Relaxed structures from a DFT study of the reaction Si-O + H2O → Si-OH + H-O of one molecule with one Si-O bond in amorphous Si2N2O

They can include metastable forms, forms that only their symmetry keeps from distorting, and reference structures, such as a clean host or a free molecule. Many lattices were held, and may come from another functional. Learned potentials proposed many of the starting structures, and made any amorphous part.

A cell of the film with the gas or its products, at a minimum along the reaction's path (2 H, 44 N, 23 O and 44 Si atoms), relaxed in r2SCAN+rVV10:
113
Lattice="11.0211 -0.1372 0.0608 -0.1372 10.9211 0.0347 0.0607 0.0347 10.7902" pbc="T T T"
Si 4.628 6.203 0.088
N 10.331 7.35 0.276
Si 1.738 1.799 0.409
N 6.714 2.039 0.448
O 7.099 10.017 0.365
Si 2.303 7.986 0.461
Si 9.223 6.125 0.792
Si 5.724 3.423 0.943
O 5.823 6.952 0.921
H 7.868 9.69 0.853
N 2.945 0.724 1.018
N 9.742 4.419 0.981
N 3.08 6.513 0.995
Si 6.522 0.359 1.131
O 9.844 9.849 1.227
O 1.199 2.918 1.417
Si 10.654 8.461 1.51
N 1.354 8.757 1.607
Si -0.009 3.867 1.897
O 5.242 0.024 2.122
N 4.627 2.676 2.081
N 6.072 4.693 2.233
N 8.275 6.744 2.175
O 7.713 0.46 2.299
Si 4.03 1.105 2.318
O 0.879 5.186 2.283
Si 6.569 6.367 2.253
Si 2.383 5.81 2.45
O 0.703 0.677 2.867
N 10.533 7.86 3.079
N 10.212 2.817 3.208
Si 4.795 3.984 3.164
O 3.416 4.803 3.154
Si 1.214 8.351 3.277
O 6.072 7.153 3.628
N 2.061 6.938 3.73
Si 9.248 6.98 3.716
Si 7.615 0.143 3.854
N 3.481 0.809 3.939
Si 10.592 1.254 3.93
O 9.373 5.384 4.039
Si 1.799 0.429 4.105
O 7.683 3.28 4.082
Si 9.196 3.781 4.175
N 1.509 9.626 4.34
N 9.272 0.204 4.436
N 6.292 1.038 4.522
N 7.282 9.453 4.557
O 5.176 3.56 4.687
Si 6.028 8.302 4.808
Si 4.829 0.211 4.978
Si 6.513 2.67 5.005
N 4.652 9.374 5.013
N 0.801 1.453 5.123
N 9.17 7.853 5.322
Si 1.86 6.425 5.382
Si 8.773 9.584 5.385
O 9.705 3.489 5.672
O 2.659 5.074 5.79
N 0.205 6.266 5.951
Si 1.617 9.263 5.979
N 2.5 7.797 6.214
N 5.528 7.382 6.312
Si 4.125 8.349 6.316
O 2.338 10.606 6.522
Si 10.371 4.676 6.597
Si 10.358 7.521 6.567
N 4.861 0.652 6.679
Si 0.876 2.116 6.698
N 6.897 2.742 6.671
N 0.142 9.189 6.731
O 8.85 10.037 6.973
N 0.643 3.85 7.066
Si 2.343 4.127 7.096
N 2.535 2.393 7.193
N 8.822 5.116 7.361
Si 5.86 1.707 7.58
Si 3.552 10.709 7.601
Si 7.491 4.028 7.688
N 10.899 1.024 7.797
N 4.028 9.123 7.847
Si 10.295 10.233 7.755
Si 5.894 6.736 7.908
N 6.095 5.034 7.955
N 10.105 7.187 8.247
O 3.3 4.736 8.275
O 7.357 7.366 8.278
Si 8.647 6.411 8.538
O 6.817 0.881 8.644
N 4.838 2.634 8.597
Si 3.214 2.1 8.732
Si 4.811 4.312 8.853
N 3.208 0.416 9.037
Si 3.446 8.2 9.131
N 8.015 3.275 9.168
N 4.63 6.925 9.213
Si 10.588 1.751 9.35
Si -0.009 8.071 9.443
N 10.429 9.587 9.359
O 10.569 3.361 9.525
N 1.72 7.831 9.583
H 5.81 0.175 9.652
Si 7.669 1.746 9.789
N 9.166 0.979 10.008
O 2.479 2.758 10.012
Si 9.224 4.102 10.146
N 8.58 5.703 10.075
O 5.328 0.185 10.521
N 0.517 1.052 10.472
N 5.051 4.561 10.555
Si 3.591 10.721 10.607
Si 10.12 10.702 10.637
N 3.592 9.046 10.65

A cell of the film after the reaction (2 H, 44 N, 23 O and 44 Si atoms), relaxed in r2SCAN+rVV10:
113
Lattice="11.0211 -0.1372 0.0608 -0.1372 10.9211 0.0347 0.0607 0.0347 10.7902" pbc="T T T"
Si 4.625 6.207 0.083
N 10.327 7.367 0.284
Si 1.726 1.793 0.407
N 6.694 2.04 0.425
O 7.222 10.034 0.425
Si 2.302 7.987 0.461
Si 9.227 6.135 0.795
Si 5.716 3.428 0.934
O 5.833 6.965 0.9
N 2.95 0.725 1.006
N 9.746 4.425 0.976
N 3.085 6.514 0.992
Si 6.559 0.368 1.131
O 9.904 9.887 1.27
O 1.204 2.923 1.413
Si 10.655 8.479 1.52
N 1.365 8.75 1.614
Si -0.005 3.872 1.892
O 5.262 0.024 2.098
N 4.631 2.676 2.075
N 6.06 4.704 2.219
Si 6.571 6.375 2.244
N 8.276 6.734 2.181
O 7.733 0.521 2.291
Si 4.041 1.1 2.304
O 0.88 5.194 2.277
Si 2.384 5.813 2.449
O 0.721 0.691 2.863
N 10.54 7.857 3.084
N 10.22 2.825 3.209
Si 4.792 3.986 3.156
O 3.41 4.799 3.15
Si 1.218 8.349 3.28
O 6.062 7.161 3.615
N 2.068 6.938 3.734
Si 9.251 6.984 3.715
Si 7.63 0.151 3.835
N 3.493 0.804 3.926
Si 10.603 1.259 3.924
O 9.383 5.389 4.047
Si 1.809 0.431 4.103
O 7.686 3.292 4.069
Si 9.201 3.787 4.173
N 1.508 9.629 4.342
N 9.282 0.208 4.427
N 6.303 1.04 4.514
N 7.288 9.46 4.537
O 5.178 3.562 4.677
Si 6.032 8.311 4.794
Si 4.838 0.216 4.967
Si 6.519 2.675 4.99
N 4.658 9.38 5.006
N 0.807 1.455 5.123
N 9.17 7.86 5.324
Si 1.861 6.431 5.385
Si 8.775 9.591 5.375
O 9.696 3.494 5.676
O 2.659 5.079 5.791
N 0.207 6.276 5.957
Si 1.613 9.269 5.982
N 2.502 7.804 6.215
N 5.533 7.391 6.305
Si 4.129 8.357 6.309
O 2.34 10.613 6.516
Si 10.367 4.685 6.594
Si 10.357 7.53 6.571
N 4.861 0.661 6.667
Si 0.87 2.12 6.696
N 6.895 2.755 6.659
N 0.142 9.197 6.743
O 8.845 10.046 6.965
N 0.637 3.856 7.061
Si 2.337 4.132 7.095
N 2.53 2.399 7.19
N 8.815 5.133 7.355
Si 5.852 1.725 7.56
Si 3.554 10.716 7.591
Si 7.488 4.042 7.678
N 10.895 1.029 7.798
N 4.033 9.13 7.843
Si 10.285 10.241 7.761
N 6.088 5.041 7.946
Si 5.887 6.742 7.901
O 3.292 4.742 8.276
N 10.099 7.198 8.251
O 7.344 7.378 8.3
Si 8.643 6.421 8.541
O 6.805 0.899 8.633
N 4.831 2.64 8.588
Si 3.205 2.105 8.728
Si 4.804 4.319 8.845
N 3.207 0.421 9.028
Si 3.433 8.205 9.122
N 8.01 3.295 9.159
N 4.624 6.932 9.207
Si 10.585 1.751 9.354
N 10.393 9.599 9.368
O 10.565 3.364 9.517
Si -0.025 8.09 9.451
H 5.775 0.316 9.615
N 1.709 7.847 9.582
Si 7.664 1.768 9.775
N 9.151 0.998 10.006
O 2.468 2.754 10.009
Si 9.228 4.112 10.143
N 8.582 5.712 10.077
O 5.339 0.138 10.493
N 0.497 1.051 10.477
N 5.047 4.566 10.546
N 3.595 9.044 10.646
H 6.763 9.508 10.626
Si 3.589 10.721 10.595
Si 10.075 10.705 10.662

A cell of the film after the reaction (2 H, 44 N, 23 O and 44 Si atoms), relaxed in r2SCAN+rVV10:
113
Lattice="11.0211 -0.1372 0.0608 -0.1372 10.9211 0.0347 0.0607 0.0347 10.7902" pbc="T T T"
N 10.318 7.38 0.242
O 7.187 10.044 0.28
Si 1.756 1.792 0.37
N 6.741 2.032 0.417
Si 2.31 7.998 0.419
Si 9.228 6.136 0.754
Si 6.351 0.321 0.872
Si 5.732 3.412 0.894
N 9.748 4.428 0.942
O 5.829 6.952 0.875
N 2.935 0.702 0.987
N 3.084 6.518 0.952
O 9.865 9.906 1.221
O 1.204 2.919 1.367
Si 10.65 8.484 1.477
N 1.353 8.759 1.566
Si 0.001 3.87 1.847
H 8.389 10.715 1.888
N 4.625 2.671 2.026
O 5.297 0.041 2.112
N 8.279 6.736 2.143
O 7.744 0.284 2.207
N 6.076 4.688 2.184
O 0.884 5.189 2.241
Si 6.575 6.36 2.208
Si 4.037 1.093 2.264
Si 2.389 5.814 2.404
O 0.712 0.684 2.835
N 10.529 7.877 3.043
Si 4.794 3.978 3.108
O 3.421 4.806 3.107
N 10.219 2.818 3.163
Si 1.216 8.353 3.235
O 6.08 7.148 3.586
N 2.062 6.938 3.687
Si 9.255 6.978 3.674
Si 7.604 0.114 3.857
N 3.495 0.804 3.892
Si 10.613 1.268 3.898
O 7.696 3.281 4.03
O 9.392 5.386 4.003
Si 1.813 0.426 4.068
Si 9.208 3.785 4.134
N 1.51 9.626 4.299
N 9.275 0.196 4.362
N 6.305 1.048 4.439
N 7.289 9.441 4.54
O 5.178 3.554 4.63
Si 6.027 8.285 4.772
Si 4.834 0.208 4.933
Si 6.522 2.685 4.961
N 4.663 9.368 4.966
N 0.81 1.449 5.093
Si 1.87 6.425 5.339
N 9.187 7.849 5.288
Si 8.793 9.569 5.351
O 9.717 3.49 5.631
O 2.671 5.075 5.746
N 0.218 6.268 5.917
Si 1.634 9.266 5.939
N 2.509 7.796 6.168
N 5.533 7.375 6.272
Si 4.132 8.348 6.276
Si 10.378 7.523 6.536
O 2.377 10.607 6.455
N 4.894 0.645 6.629
N 6.901 2.753 6.617
Si 10.383 4.677 6.56
Si 0.892 2.12 6.666
N 0.163 9.195 6.703
O 8.874 10.051 6.924
N 0.657 3.854 7.025
N 2.552 2.397 7.15
Si 2.361 4.128 7.054
N 8.831 5.121 7.319
Si 5.901 1.681 7.554
Si 7.502 4.025 7.647
Si 3.577 10.712 7.561
Si 10.315 10.245 7.72
N 10.909 1.034 7.764
N 4.037 9.12 7.803
N 6.106 5.032 7.916
Si 5.894 6.73 7.871
O 3.322 4.733 8.231
N 10.108 7.196 8.211
O 7.355 7.373 8.249
O 6.927 0.897 8.54
Si 8.651 6.414 8.497
N 4.859 2.616 8.553
Si 3.23 2.087 8.691
Si 4.827 4.292 8.809
N 3.167 0.407 8.977
N 8.023 3.289 9.135
Si 3.452 8.208 9.093
N 4.637 6.929 9.173
Si 10.606 1.767 9.321
N 10.421 9.593 9.324
Si -0.007 8.079 9.408
O 10.583 3.379 9.485
N 1.718 7.836 9.544
Si 7.672 1.741 9.728
N 9.186 1.01 9.995
O 2.505 2.753 9.976
N 8.59 5.714 10.036
Si 9.231 4.11 10.106
H 6.855 9.678 10.282
O 5.293 0.227 10.443
N 0.534 1.053 10.427
N 5.059 4.557 10.51
Si 3.622 10.739 10.541
N 3.599 9.051 10.606
Si 10.123 10.715 10.593
Si 4.691 6.233 10.833

A cell of the film with the gas or its products, at a minimum along the reaction's path (2 H, 44 N, 23 O and 44 Si atoms), relaxed in r2SCAN+rVV10:
113
Lattice="10.8818 0.0427 0.0285 0.0427 10.5321 -0.1121 0.0285 -0.1121 10.9284" pbc="T T T"
Si 1.67 7.97 -0.073
Si 9.542 8.742 -0.017
Si 2.832 0.24 0.124
Si 0.711 2.491 0.311
N 9.248 5.374 0.323
Si 8.878 3.651 0.595
Si 7.22 0.2 0.666
Si 2.265 5.12 0.686
Si 5.17 6.169 0.814
N 6.848 6.55 1.335
N 4.71 7.782 1.304
N 3.86 5.178 1.434
O 6.753 9.466 1.358
O 7.217 1.473 1.624
Si 8.548 6.386 1.574
N 9.342 8.002 1.565
N 1.882 8.055 1.631
N 3.461 0.072 1.672
Si 3.438 8.825 1.799
N 0.901 2.524 1.929
O 1.257 5.504 1.911
Si 6.267 8.05 1.945
N 8.991 3.112 2.299
Si 1.443 6.872 2.768
Si 7.779 2.088 3.005
Si 10.605 2.952 3.007
O 8.786 5.829 3.125
Si 10.017 8.487 3.124
O 10.926 9.823 3.057
Si 3.763 5.325 3.163
Si 3.407 0.313 3.395
N 3.73 9.178 3.485
N 6.565 8.115 3.615
N 2.83 6.663 3.731
N 0.043 7.127 3.719
N 5.338 5.504 3.768
O 1.961 0.743 3.938
N 2.949 4.047 3.876
N 7.283 0.585 4.007
N 0.046 4.272 4.044
O 10.348 1.698 4.101
N 6.773 2.967 4.09
Si 10.003 5.744 4.246
Si 0.433 0.367 4.258
N 4.392 1.403 4.333
O 8.931 8.876 4.282
Si 7.418 9.46 4.294
Si 3.431 7.975 4.616
Si 6.016 6.841 4.667
Si 6.071 1.542 4.789
Si 6.087 4.346 4.808
Si 3.565 2.845 4.913
Si 1.525 4.293 4.901
N 6.91 5.658 5.595
N 4.79 7.524 5.622
N 2.061 2.901 5.747
O 6.83 9.4 5.799
N 0.427 10.379 5.813
N 4.914 3.505 5.856
O 1.338 5.536 6.008
N 9.623 5.81 5.976
N 2.635 8.582 5.972
O 9.207 1.426 6.492
H 8.592 7.878 6.504
O 7.947 3.678 6.642
N 6.357 1.407 6.663
Si 1.259 9.142 6.705
Si 8.133 5.367 6.787
H 5.576 5.687 6.791
Si 0.117 6.187 6.911
Si 4.029 8.32 6.934
Si 10.613 0.939 7.143
O 0.325 7.821 7.052
Si 6.362 10.2 7.11
Si 7.975 2.186 7.185
O 8.087 7.357 7.152
Si 5.069 2.633 7.338
Si 2.093 2.789 7.407
N 4.721 9.831 7.435
N 3.547 1.849 7.618
O 5.294 5.434 7.691
O 0.656 2.098 7.753
O 2.211 4.242 8.138
N 1.953 9.956 8.126
N 7.587 9.743 8.235
Si 3.459 0.267 8.318
O 3.7 7.395 8.254
N 10.251 0.035 8.562
N 7.952 5.276 8.607
N 10.766 5.612 8.617
Si 7.673 8.079 8.598
N 8.106 1.757 8.815
N 5.828 3.133 8.774
Si 4.989 6.577 8.792
O 6.126 7.729 8.818
Si 8.689 0.194 9.162
Si 1.351 4.964 9.339
Si 0.757 10.171 9.407
Si 6.602 4.551 9.484
Si 9.276 5.878 9.582
Si 6.794 2.179 9.826
N 8.804 7.569 9.768
O 3.853 0.594 9.863
N 5.34 5.594 10.114
N 2.043 6.242 10.342
N 0.317 8.729 10.321
O 6.309 0.752 10.432
N 1.329 0.821 10.616
N 1.558 3.811 10.617
O 2.877 8.998 10.565
O 10.039 2.655 10.725
N 8.762 10.175 10.707
N 7.307 3.509 10.776

A cell of the film after the reaction (2 H, 44 N, 23 O and 44 Si atoms), relaxed in r2SCAN+rVV10:
113
Lattice="10.8818 0.0427 0.0285 0.0427 10.5321 -0.1121 0.0285 -0.1121 10.9284" pbc="T T T"
Si 1.675 7.97 -0.073
Si 9.544 8.742 -0.017
Si 2.838 0.238 0.128
Si 0.723 2.489 0.314
N 9.25 5.373 0.319
Si 8.896 3.648 0.605
Si 7.226 0.199 0.673
Si 2.277 5.12 0.684
Si 5.181 6.177 0.8
N 6.854 6.551 1.339
N 4.718 7.785 1.298
N 3.876 5.181 1.424
O 6.761 9.465 1.367
O 7.226 1.472 1.632
Si 8.555 6.386 1.574
N 9.348 8.001 1.565
N 1.888 8.054 1.632
N 3.466 0.068 1.677
Si 3.445 8.822 1.802
N 0.913 2.521 1.931
O 1.268 5.501 1.909
Si 6.27 8.049 1.955
N 9.005 3.108 2.303
Si 1.448 6.869 2.769
Si 7.79 2.087 3.012
Si 10.619 2.95 3.011
O 8.8 5.825 3.119
Si 10.022 8.484 3.126
O 10.928 9.822 3.059
Si 3.777 5.324 3.158
Si 3.417 0.307 3.401
N 3.743 9.171 3.488
N 6.56 8.116 3.626
N 2.837 6.659 3.73
N 0.049 7.125 3.72
N 5.343 5.503 3.776
O 1.97 0.733 3.945
N 2.96 4.045 3.869
N 7.292 0.583 4.016
N 0.059 4.272 4.043
O 10.36 1.698 4.106
N 6.785 2.967 4.093
Si 0.439 0.363 4.261
N 4.402 1.399 4.335
Si 10.009 5.74 4.25
O 8.933 8.869 4.284
Si 7.421 9.457 4.301
Si 3.435 7.968 4.619
Si 6.031 6.833 4.684
Si 6.08 1.545 4.793
Si 6.112 4.354 4.815
Si 3.578 2.845 4.908
Si 1.538 4.294 4.898
N 6.954 5.661 5.565
N 4.782 7.497 5.641
N 2.076 2.904 5.746
O 6.827 9.398 5.805
N 0.427 10.376 5.815
N 4.925 3.506 5.85
O 1.355 5.539 6.006
N 9.638 5.797 5.98
N 2.644 8.594 5.969
O 9.211 1.426 6.495
H 8.653 7.872 6.502
O 7.953 3.68 6.649
N 6.365 1.414 6.669
H 4.846 5.692 6.736
Si 1.266 9.145 6.707
Si 8.127 5.374 6.781
Si 0.127 6.183 6.91
Si 4.032 8.34 6.942
Si 10.617 0.938 7.144
O 8.129 7.361 7.142
O 0.339 7.818 7.053
Si 6.367 10.207 7.114
Si 7.981 2.188 7.188
Si 5.08 2.652 7.345
Si 2.098 2.794 7.406
N 4.725 9.849 7.434
N 3.557 1.867 7.631
O 5.118 5.421 7.626
O 0.663 2.097 7.749
O 2.203 4.247 8.135
N 1.959 9.965 8.125
N 7.583 9.74 8.244
Si 3.464 0.281 8.323
O 3.688 7.432 8.271
N 10.255 0.034 8.564
N 7.944 5.285 8.607
N 10.767 5.615 8.621
Si 7.677 8.071 8.58
O 6.129 7.69 8.733
N 8.111 1.753 8.819
N 5.848 3.152 8.779
Si 4.967 6.561 8.764
Si 8.693 0.189 9.166
Si 1.351 4.965 9.343
Si 0.762 10.17 9.408
Si 6.64 4.544 9.525
Si 9.277 5.883 9.579
Si 6.801 2.175 9.827
N 8.797 7.571 9.769
O 3.859 0.598 9.87
N 5.37 5.604 10.095
N 2.052 6.242 10.341
N 0.32 8.726 10.319
O 6.312 0.754 10.44
N 1.335 0.819 10.618
N 1.568 3.81 10.618
O 2.879 9 10.566
O 10.051 2.655 10.727
N 8.767 10.176 10.711
N 7.322 3.498 10.792

A cell of the film with the gas or its products, at a minimum along the reaction's path (2 H, 44 N, 23 O and 44 Si atoms), relaxed in r2SCAN+rVV10:
113
Lattice="11.2643 -0.0167 0.0338 -0.0167 10.9049 0.0564 0.0338 0.0564 10.6655" pbc="T T T"
Si 6.066 7.462 0.201
N 0.927 2.774 0.269
N 2.382 8.051 0.351
Si 0.923 8.957 0.366
Si 8.794 5.969 0.477
Si 0.402 1.115 0.603
O 1.782 5.371 0.619
N 7.09 6.258 0.871
N 3.477 3.279 1.025
N 6.501 10.724 0.999
Si 4.983 9.847 1.124
N 1.247 10.527 1.119
Si 1.861 3.854 1.188
Si 6.533 4.711 1.235
Si 1.874 6.805 1.392
O 5.341 8.269 1.433
N 0.35 7.701 1.647
O 5.708 2.291 1.664
O 10.642 1.107 1.883
N 9.645 5.678 1.936
O 7.672 3.95 2.047
Si 6.706 1.057 2.11
O 8.235 1.547 2.221
O 5.136 4.856 2.172
N 3.988 10.632 2.22
Si 4.502 3.119 2.326
Si 2.312 10.438 2.521
O 1.413 3.972 2.77
N 2.888 6.487 2.774
Si 10.487 6.946 2.774
Si 9.455 0.707 2.885
O 8.812 10.108 2.916
Si 8.817 4.578 2.986
Si 4.438 5.99 3.333
O 9.168 7.685 3.417
O 2.165 9.024 3.364
N 10.065 3.625 3.544
O 2.384 0.693 3.599
N 6.037 0.725 3.572
Si 4.165 0.697 3.697
N 4.148 2.528 3.822
Si 0.313 4.406 3.903
N 4.728 7.519 4.045
Si 2.995 7.782 3.959
Si 8.456 8.988 4.049
O 7.884 5.127 4.209
N 0.085 6.175 4.152
N 9.895 1.002 4.531
N 4.951 4.996 4.597
N 6.829 9.153 4.69
Si 10.164 2.63 4.929
Si 6.272 10.786 5.029
Si 4.706 3.404 5.159
Si 6.586 5.067 5.184
Si 5.779 7.965 5.349
N 4.507 10.82 5.271
N 0.397 3.422 5.369
N 9.314 9.399 5.409
N 2.383 7.306 5.488
Si 0.752 6.823 5.696
N 6.332 3.411 5.796
Si 9.184 0.125 5.895
N 6.752 6.629 5.966
N 7.462 0.664 6.075
N 9.045 2.845 6.149
O 3.64 3.227 6.35
Si 7.448 2.354 6.559
N 4.632 8.506 6.579
Si 3.781 10.089 6.608
O 0.889 5.557 6.723
N 0.135 8.078 6.768
O 2.135 9.978 6.831
Si 3.41 7.305 6.898
Si 9.866 8.825 6.874
Si 0.644 3.97 6.971
O 8.932 5.362 7.15
N 3.896 5.76 7.368
Si 7.755 6.501 7.375
N 10.068 10.536 7.396
Si 9.183 3.78 7.559
O 4.243 0.177 7.744
Si 3.32 4.09 7.688
N 8.672 7.944 7.823
Si 1.299 8.92 7.841
N 1.809 3.405 8.115
N 7.754 3.05 8.21
N 10.701 3.556 8.188
N 2.651 7.978 8.321
N 6.706 5.695 8.513
H 11.109 6.409 8.59
Si 4.974 5.713 8.736
O 6.546 0.218 8.997
N 4.317 4.121 9.022
Si 10.45 10.648 9.062
Si 4.911 0.203 9.178
Si 0.543 2.78 9.226
H 1.15 5.976 9.219
Si 7.292 4.256 9.316
N 0.418 9.398 9.321
O 0.237 6.223 9.418
Si 8.635 8.408 9.49
N 11.164 1.157 9.632
Si 3.563 8.231 9.779
O 4.502 1.584 9.904
N 4.75 6.963 9.899
N 9.04 10.075 9.893
N 7.053 8.616 10.027
O 8.69 4.744 10.101
N 4.347 9.773 10.155
Si 7.339 10.314 10.221
Si 4.622 3.124 10.325
O 9.403 7.335 10.418
N 6.184 3.874 10.54

A cell of the film after the reaction (2 H, 44 N, 23 O and 44 Si atoms), relaxed in r2SCAN+rVV10:
113
Lattice="11.2643 -0.0167 0.0338 -0.0167 10.9049 0.0564 0.0338 0.0564 10.6655" pbc="T T T"
Si 6.017 7.467 0.146
N 0.925 2.832 0.172
H 3.603 5.572 0.2
N 2.262 8.026 0.263
Si 0.868 9.017 0.34
O 2.659 5.425 0.394
Si 8.699 5.998 0.414
Si 0.404 1.177 0.533
N 7.022 6.255 0.82
N 3.428 3.146 0.943
O 0.659 5.362 0.929
N 6.471 10.721 0.942
N 1.249 10.589 1.049
Si 1.854 3.978 1.071
Si 4.947 9.85 1.075
Si 6.477 4.694 1.193
H 10.96 5.303 1.27
Si 1.727 6.736 1.267
O 5.296 8.269 1.378
O 5.709 2.308 1.615
N 0.249 7.832 1.61
O 10.63 1.149 1.808
N 9.575 5.754 1.882
O 7.634 3.985 2.03
Si 6.688 1.06 2.054
O 8.216 1.564 2.14
O 5.039 4.862 2.067
Si 4.441 3.073 2.245
N 3.964 10.641 2.174
Si 2.283 10.473 2.469
O 1.522 3.967 2.74
N 2.78 6.509 2.703
Si 9.444 0.74 2.812
Si 10.425 7.056 2.752
O 8.792 10.139 2.858
Si 8.796 4.614 2.95
Si 4.344 5.997 3.253
O 2.108 9.061 3.304
N 10.091 3.678 3.443
O 9.069 7.706 3.395
N 6.021 0.728 3.515
O 2.366 0.712 3.558
Si 4.142 0.704 3.65
N 4.134 2.524 3.764
Si 0.361 4.444 3.822
Si 2.913 7.796 3.881
N 4.652 7.528 3.966
Si 8.399 9.039 4.004
N 0.046 6.223 4.083
O 7.888 5.153 4.185
N 9.88 1.055 4.456
N 4.924 5.007 4.5
N 6.779 9.174 4.644
Si 10.164 2.686 4.848
Si 6.243 10.813 4.986
Si 4.686 3.419 5.083
Si 6.549 5.095 5.111
N 4.483 10.844 5.226
N 0.386 3.483 5.307
Si 5.712 7.978 5.268
N 9.281 9.459 5.342
N 2.33 7.33 5.427
Si 0.698 6.866 5.649
N 6.311 3.444 5.725
Si 9.167 0.182 5.829
N 6.692 6.65 5.898
N 7.443 0.709 6.009
N 9.04 2.891 6.074
O 3.628 3.242 6.281
Si 7.435 2.396 6.482
N 4.58 8.51 6.509
Si 3.739 10.093 6.544
O 0.846 5.619 6.692
N 0.085 8.133 6.698
Si 3.358 7.312 6.831
Si 9.819 8.873 6.808
O 2.096 9.999 6.771
Si 0.618 4.036 6.918
O 8.888 5.4 7.068
N 3.868 5.769 7.298
Si 7.713 6.534 7.296
N 10.025 10.582 7.342
Si 9.164 3.83 7.485
Si 3.295 4.095 7.621
O 4.211 0.157 7.691
N 8.61 7.989 7.736
Si 1.254 8.942 7.779
N 1.781 3.42 8.033
N 7.742 3.079 8.137
N 10.676 3.644 8.148
N 2.6 7.985 8.252
N 6.686 5.718 8.458
Si 4.956 5.714 8.649
O 6.529 0.15 8.923
N 4.303 4.115 8.955
Si 10.42 10.675 9.007
Si 4.896 0.163 9.112
Si 0.519 2.809 9.149
Si 7.264 4.264 9.258
N 0.378 9.421 9.267
Si 8.626 8.4 9.413
N 11.132 1.192 9.569
Si 3.484 8.225 9.723
O 4.534 1.559 9.816
N 9.023 10.064 9.847
N 4.695 6.946 9.852
N 7.053 8.589 9.998
O 8.65 4.74 10.079
N 4.303 9.751 10.108
Si 7.322 10.293 10.177
Si 4.6 3.089 10.255
O 9.417 7.265 10.268
N 6.156 3.872 10.479

A cell of the film with the gas or its products, at a minimum along the reaction's path (2 H, 44 N, 23 O and 44 Si atoms), relaxed in r2SCAN+rVV10:
113
Lattice="11.0211 -0.1372 0.0608 -0.1372 10.9211 0.0347 0.0607 0.0347 10.7902" pbc="T T T"
Si 1.8 1.735 0.295
N 10.373 7.349 0.253
N 6.645 2.101 0.435
Si 2.36 8.028 0.423
Si 9.269 6.121 0.773
O 5.916 6.957 0.782
N 3.077 0.723 0.9
Si 5.669 3.505 0.897
N 9.808 4.413 0.94
N 3.148 6.552 0.96
Si 6.339 0.539 1.158
O 9.897 9.851 1.214
O 1.27 2.86 1.314
Si 10.699 8.468 1.482
N 1.406 8.768 1.585
Si 0.093 3.84 1.819
O 7.643 0.066 2.008
N 4.561 2.766 2.039
N 6.082 4.732 2.166
O 1.005 5.146 2.18
Si 6.589 6.402 2.171
N 8.302 6.727 2.158
O 5.198 0.17 2.251
Si 3.944 1.209 2.311
Si 2.458 5.84 2.415
O 0.799 0.663 2.829
N 10.567 7.877 3.048
N 10.328 2.793 3.141
Si 4.845 4.029 3.147
O 3.508 4.904 3.194
Si 1.242 8.363 3.257
O 5.939 7.252 3.436
Si 7.65 0.038 3.655
N 2.07 6.939 3.702
Si 9.306 6.94 3.669
Si 10.641 1.224 3.845
N 3.474 0.874 3.947
O 7.819 3.147 3.896
O 9.63 5.347 3.862
Si 1.826 0.417 4.117
Si 9.288 3.776 4.066
N 9.298 0.147 4.231
N 1.554 9.621 4.346
N 6.402 1.009 4.394
N 7.325 9.393 4.442
O 5.295 3.532 4.621
Si 6.022 8.313 4.681
Si 4.896 0.235 4.88
Si 6.655 2.648 4.902
N 4.676 9.392 4.944
N 0.774 1.394 5.116
O 7.302 5.559 5.06
Si 1.889 6.412 5.349
N 9.24 7.833 5.282
Si 8.811 9.554 5.273
H 6.408 5.809 5.36
O 9.707 3.535 5.601
O 2.671 5.044 5.741
H 7.882 5.742 5.825
N 0.247 6.254 5.949
Si 1.665 9.263 5.991
N 5.552 7.357 6.207
N 2.539 7.782 6.187
Si 4.16 8.345 6.241
Si 10.407 7.517 6.548
N 4.955 0.661 6.574
N 6.989 2.74 6.585
Si 10.414 4.661 6.562
O 2.397 10.592 6.562
Si 0.884 2.076 6.682
N 0.19 9.177 6.738
O 8.894 10.058 6.842
N 0.663 3.811 7.023
Si 2.363 4.088 7.045
N 2.559 2.349 7.151
N 8.868 5.107 7.354
Si 5.942 1.707 7.503
Si 3.704 10.698 7.547
Si 7.526 4.01 7.649
Si 10.295 10.223 7.71
N 10.875 1.012 7.777
Si 5.92 6.754 7.849
N 4.122 9.098 7.777
N 6.137 5.052 7.882
O 3.314 4.732 8.208
N 10.134 7.179 8.225
O 7.393 7.367 8.211
N 4.91 2.679 8.484
Si 8.679 6.41 8.526
O 6.873 0.908 8.569
Si 3.32 2.077 8.662
Si 4.837 4.343 8.768
N 3.52 0.419 9.02
N 4.648 6.917 9.127
Si 3.475 8.211 9.064
N 8.01 3.283 9.163
Si 10.562 1.722 9.335
N 10.376 9.578 9.32
Si 0.01 8.082 9.416
O 10.564 3.332 9.483
N 1.747 7.872 9.546
Si 7.622 1.743 9.754
O 2.514 2.71 9.905
N 9.125 0.971 10.056
Si 9.243 4.098 10.124
N 8.604 5.706 10.062
N 0.527 1.014 10.412
N 5.045 4.59 10.476
N 3.663 9.034 10.579
Si 3.92 10.694 10.579
Si 10.108 10.681 10.621
O 5.579 10.739 10.714
Si 4.723 6.272 10.803
